Crystal record: Ti4Cu3 (I4/mmm)

Ti4Cu3 was modelled from Ti4Ag3 (I4/mmm; itself a constructed crystal) by replacing Ag by Cu.

We optimised the atoms and lattice with plane-wave r2SCAN in VASP, keeping the symmetry. For comparison we relaxed it with PBEsol (VASP), the machine-learned potential MACE-MPA-0 and GAM (VASP).

Computing times, on virtual CPUs of a shared Intel Xeon server
Method | k-points | One run
r2SCAN (VASP) | 12×12×12 | 3 min on 16 CPUs
PBEsol (VASP) | 12×12×12 | 4.4 min on 2 CPUs
GAM (VASP) | 12×12×12 | 4.1 min on 2 CPUs
MACE-MPA-0 | n/a | under 1 s on 1 CPU
One run is the wall time to compute the 7-atom cell from scratch, at fixed geometry with those k-points, plus any analysis of its bands, orbitals and charges, which differs between methods.

The cell's proportions changed by 34% as it relaxed. GAM is a nonseparable gradient functional of the Minnesota family, made for molecules, including those with transition metals. The density of states is a broadened average over interpolated bands, and can be 20% or more from the value at the Fermi level itself.

Method | Formation energy (eV/atom) | Volume per atom (Å³) | Bulk modulus (GPa) | Density of states at E_F (states/eV per atom)
r2SCAN | −0.122 | 14.65 | n/a | 0.58
PBEsol | −0.120 | 14.28 | n/a | 0.62
MACE-MPA-0 | −0.118 | 14.85 | 135 | n/a
GAM | −0.044 | 15.24 | n/a | 0.66

It has no band gap in r2SCAN, and the states at the Fermi level are mainly Ti d.

At 0 K, MACE-MPA-0 finds no imaginary vibration in a supercell of 28 atoms.

Tetragonal, I4/mmm (No. 139), with a = 3.032 Å, c = 22.304 Å
Ti 4e (0, 0, 0.1538), 4e (0, 0, 0.4263)
Cu 2a (0, 0, 0), 4e (0, 0, 0.2790)